Relaxed structures: P42/mnm TiO2(110) on P213 FeSi(110)

3 cells of TiO2(110) on 2 of FeSi(110), with [1-10] along [1-10]; the film is strained by −0.8% and −4.1% in the plane and +0.4% along its normal. The learned potential PET-MAD placed the film on the substrate, for up to three pairs of terminations. DFT then relaxed up to 6 Å on each side of the interface, with the rest of the substrate held and the rest of the film rigid, and the same atoms of each slab alone.

The interface (64 Fe, 72 O, 64 Si and 36 Ti atoms), relaxed in r2SCAN+rVV10:
236
Lattice="0 6.2207 0 -8.7973 0 0 0 0 60.48" pbc="T T F"
Si -6.142 6.091 7.914
Si -1.744 6.091 7.914
Si -7.052 3.683 8.508
Si -2.653 3.683 8.508
Fe -8.331 5.555 8.488
Fe -3.933 5.555 8.488
Fe -4.872 3.19 9.139
Fe -0.473 3.19 9.139
Fe -7.068 1.525 9.299
Fe -2.67 1.525 9.299
Si -4.818 1.023 9.824
Si -0.42 1.023 9.824
Fe -6.097 5.338 10.047
Fe -1.699 5.338 10.047
Si -8.389 4.687 10.575
Si -3.991 4.687 10.575
Si -6.192 3.083 10.947
Si -1.794 3.083 10.947
Si -6.997 0.586 11.52
Si -2.598 0.586 11.52
Fe -8.316 2.402 11.514
Fe -3.917 2.402 11.514
Fe -4.89 0.006 12.23
Fe -0.491 0.006 12.23
Fe -7.09 4.657 12.397
Fe -2.691 4.657 12.397
Fe -6.105 2.252 13.073
Fe -1.706 2.252 13.073
Si -4.803 4.094 13.076
Si -0.405 4.094 13.076
Si -8.396 1.555 13.637
Si -3.997 1.555 13.637
Si -6.197 0 14.057
Si -1.798 0 14.057
Si -6.999 3.678 14.624
Si -2.601 3.678 14.624
Fe -8.301 5.518 14.624
Fe -3.902 5.518 14.624
Fe -4.895 3.11 15.327
Fe -0.497 3.11 15.327
Fe -7.095 1.555 15.477
Fe -2.696 1.555 15.477
Si -4.8 0.988 16.18
Si -0.401 0.988 16.18
Fe -6.101 5.368 16.18
Fe -1.703 5.368 16.18
Si -8.396 4.665 16.747
Si -3.997 4.665 16.747
Si -6.197 3.11 17.167
Si -1.798 3.11 17.167
Si -6.999 0.568 17.735
Si -2.601 0.568 17.735
Fe -8.301 2.408 17.735
Fe -3.902 2.408 17.735
Fe -4.895 0 18.437
Fe -0.497 0 18.437
Fe -7.095 4.665 18.588
Fe -2.696 4.665 18.588
Fe -6.101 2.257 19.29
Fe -1.703 2.257 19.29
Si -4.8 4.098 19.29
Si -0.401 4.098 19.29
Si -8.396 1.555 19.857
Si -3.997 1.555 19.857
Si -6.197 0 20.278
Si -1.798 0 20.278
Si -6.999 3.678 20.845
Si -2.601 3.678 20.845
Fe -8.301 5.518 20.845
Fe -3.902 5.518 20.845
Fe -4.895 3.11 21.547
Fe -0.497 3.11 21.547
Fe -7.095 1.555 21.698
Fe -2.696 1.555 21.698
Si -4.8 0.988 22.4
Si -0.401 0.988 22.4
Fe -6.101 5.368 22.4
Fe -1.703 5.368 22.4
Si -8.396 4.665 22.968
Si -3.997 4.665 22.968
Si -6.197 3.11 23.388
Si -1.798 3.11 23.388
Si -6.999 0.568 23.955
Si -2.601 0.568 23.955
Fe -8.301 2.408 23.955
Fe -3.902 2.408 23.955
Fe -4.895 0 24.658
Fe -0.497 0 24.658
Fe -7.095 4.665 24.808
Fe -2.696 4.665 24.808
Fe -6.101 2.257 25.511
Fe -1.703 2.257 25.511
Si -4.8 4.098 25.511
Si -0.401 4.098 25.511
Si -8.396 1.555 26.078
Si -3.997 1.555 26.078
Si -6.197 0 26.498
Si -1.798 0 26.498
Si -7.002 3.68 27.062
Si -2.603 3.678 27.066
Fe -8.305 5.52 27.05
Fe -3.901 5.52 27.053
Fe -4.882 3.11 27.755
Fe -0.498 3.108 27.754
Fe -7.089 1.552 27.911
Fe -2.691 1.555 27.926
Si -4.777 0.975 28.646
Si -0.395 0.964 28.615
Fe -6.106 5.369 28.596
Fe -1.717 5.359 28.599
Si -8.388 4.682 29.175
Si -3.984 4.68 29.187
Si -6.193 3.107 29.537
Si -1.802 3.099 29.594
Fe -8.296 2.425 30.123
Fe -3.897 2.416 30.232
Si -6.986 0.547 30.272
Si -2.587 0.562 30.263
Fe -4.847 0.017 30.82
Fe -0.473 6.181 30.799
Fe -7.064 4.604 30.976
Fe -2.654 4.64 30.995
Si -4.83 4.182 31.608
Fe -6.159 2.381 31.669
Si -0.424 4.106 31.651
Fe -1.694 2.276 31.754
Si -8.436 1.492 32.097
Si -4.122 1.435 32.316
O -2.746 1.705 33.351
O -5.271 1.758 33.539
O -8.075 1.689 33.679
Ti -1.081 1.8 34.478
O -0.955 6.098 34.687
O -6.816 3.666 34.826
O -3.839 3.687 34.751
O -0.916 3.667 34.782
O -6.752 6.071 34.827
O -3.878 6.079 34.842
Ti -6.879 1.763 35.148
Ti -3.898 1.782 35.091
Ti -5.329 4.846 35.137
Ti -8.257 4.913 35.12
Ti -2.39 4.898 35.139
O -2.366 1.783 36.089
O -8.296 1.743 36.225
O -5.331 1.804 36.26
O -8.268 4.904 36.923
O -5.321 4.86 36.935
O -2.387 4.886 36.93
O -6.781 0.547 38.204
O -0.941 0.544 38.217
O -3.858 0.55 38.177
O -6.798 3.001 38.209
O -3.852 3.003 38.193
O -0.929 3.002 38.203
Ti -8.271 1.765 38.252
Ti -5.325 1.782 38.344
Ti -2.384 1.777 38.252
Ti -6.796 4.883 38.311
Ti -3.861 4.889 38.328
Ti -0.922 4.883 38.319
O -8.258 4.884 39.55
O -5.326 4.884 39.55
O -2.394 4.884 39.55
O -8.258 1.774 40.235
O -5.326 1.774 40.235
O -2.394 1.774 40.235
Ti -6.792 1.773 41.521
Ti -3.86 1.773 41.521
Ti -0.927 1.773 41.521
O -6.792 3.664 41.523
O -3.86 3.664 41.523
O -0.928 3.664 41.523
Ti -8.259 4.884 41.521
Ti -5.327 4.884 41.521
Ti -2.394 4.884 41.521
O -6.792 6.104 41.521
O -3.86 6.104 41.521
O -0.928 6.104 41.521
O -8.258 1.774 42.808
O -5.326 1.774 42.808
O -2.394 1.774 42.808
O -8.258 4.884 43.493
O -5.326 4.884 43.493
O -2.394 4.884 43.493
O -6.792 0.554 44.781
O -3.86 0.554 44.781
O -0.928 0.554 44.781
Ti -8.259 1.773 44.779
Ti -5.327 1.773 44.779
Ti -2.394 1.773 44.779
O -6.792 2.993 44.779
O -3.86 2.993 44.779
O -0.928 2.993 44.779
Ti -6.792 4.884 44.779
Ti -3.86 4.884 44.779
Ti -0.927 4.884 44.779
O -8.258 4.884 46.066
O -5.326 4.884 46.066
O -2.394 4.884 46.066
O -8.258 1.774 46.752
O -5.326 1.774 46.752
O -2.394 1.774 46.752
Ti -6.791 1.772 47.921
Ti -3.859 1.772 47.921
Ti -0.926 1.772 47.921
O -6.795 3.641 48.083
O -3.862 3.641 48.083
O -0.93 3.641 48.083
O -6.794 6.126 48.087
O -3.862 6.126 48.087
O -0.929 6.126 48.087
Ti -8.258 4.882 48.225
Ti -5.326 4.882 48.225
Ti -2.393 4.882 48.225
O -8.26 1.776 49.301
O -5.327 1.776 49.301
O -2.395 1.776 49.301
O -8.26 4.88 50.068
O -5.328 4.88 50.068
O -2.395 4.88 50.068
Ti -8.254 1.773 51.081
Ti -5.322 1.773 51.081
Ti -2.389 1.773 51.081
O -6.788 0.595 51.449
O -3.855 0.595 51.449
O -0.923 0.595 51.449
O -6.787 2.946 51.455
O -3.854 2.946 51.455
O -0.922 2.946 51.455
Ti -6.769 4.883 51.584
Ti -3.837 4.883 51.584
Ti -0.904 4.883 51.584
O -8.245 4.883 52.655
O -5.313 4.883 52.655
O -2.381 4.883 52.655

The strained slab of P42/mnm TiO2(110) alone (72 O and 36 Ti atoms), relaxed in r2SCAN+rVV10:
108
Lattice="0 6.2207 0 -8.7973 0 0 0 0 33.6" pbc="T T F"
O -8.242 1.769 7.299
O -5.309 1.767 7.299
O -2.377 1.766 7.299
Ti -6.773 1.786 8.37
Ti -3.84 1.788 8.37
Ti -0.908 1.786 8.37
O -6.777 3.727 8.452
O -3.845 3.727 8.454
O -0.914 3.727 8.452
O -6.779 6.071 8.514
O -3.845 6.072 8.512
O -0.912 6.071 8.514
Ti -8.243 4.888 8.851
Ti -5.311 4.892 8.851
Ti -2.378 4.893 8.851
O -8.246 1.808 9.893
O -5.313 1.803 9.893
O -2.38 1.802 9.893
O -8.245 4.868 10.637
O -5.313 4.87 10.637
O -2.38 4.872 10.637
Ti -8.245 1.779 11.737
Ti -5.313 1.778 11.737
Ti -2.381 1.778 11.737
O -6.78 0.532 11.864
O -3.847 0.532 11.864
O -0.914 0.532 11.864
O -6.779 3.015 11.89
O -3.847 3.015 11.89
O -0.915 3.015 11.891
Ti -6.779 4.885 12.02
Ti -3.847 4.885 12.02
Ti -0.914 4.885 12.02
O -8.246 4.888 13.199
O -5.314 4.888 13.199
O -2.381 4.888 13.199
O -8.246 1.777 13.884
O -5.314 1.777 13.884
O -2.381 1.777 13.884
Ti -6.78 1.777 15.17
Ti -3.847 1.777 15.17
Ti -0.915 1.777 15.17
O -6.78 3.667 15.172
O -3.848 3.667 15.172
O -0.915 3.667 15.172
Ti -8.246 4.887 15.17
Ti -5.314 4.887 15.17
Ti -2.382 4.887 15.17
O -6.78 6.107 15.17
O -3.848 6.107 15.17
O -0.915 6.107 15.17
O -8.246 1.777 16.457
O -5.314 1.777 16.457
O -2.381 1.777 16.457
O -8.246 4.888 17.142
O -5.314 4.888 17.142
O -2.381 4.888 17.142
O -6.78 0.557 18.43
O -3.848 0.557 18.43
O -0.915 0.557 18.43
Ti -8.246 1.777 18.428
Ti -5.314 1.777 18.428
Ti -2.382 1.777 18.428
O -6.78 2.997 18.428
O -3.848 2.997 18.428
O -0.915 2.997 18.428
Ti -6.78 4.887 18.429
Ti -3.847 4.887 18.429
Ti -0.915 4.887 18.429
O -8.246 4.888 19.716
O -5.314 4.888 19.716
O -2.381 4.888 19.716
O -8.246 1.777 20.401
O -5.314 1.777 20.401
O -2.381 1.777 20.401
Ti -6.779 1.776 21.57
Ti -3.846 1.776 21.57
Ti -0.914 1.776 21.57
O -6.782 3.645 21.733
O -3.85 3.645 21.733
O -0.917 3.645 21.733
O -6.782 6.129 21.737
O -3.85 6.129 21.737
O -0.917 6.129 21.737
Ti -8.246 4.886 21.875
Ti -5.313 4.886 21.875
Ti -2.381 4.886 21.875
O -8.248 1.779 22.951
O -5.315 1.779 22.951
O -2.383 1.779 22.951
O -8.248 4.883 23.717
O -5.315 4.883 23.717
O -2.383 4.883 23.717
Ti -8.242 1.776 24.73
Ti -5.309 1.776 24.73
Ti -2.377 1.776 24.73
O -6.775 0.599 25.099
O -3.843 0.599 25.099
O -0.911 0.599 25.099
O -6.774 2.949 25.104
O -3.842 2.949 25.104
O -0.909 2.949 25.104
Ti -6.757 4.886 25.234
Ti -3.824 4.886 25.234
Ti -0.892 4.886 25.234
O -8.233 4.887 26.304
O -5.301 4.887 26.304
O -2.368 4.887 26.304
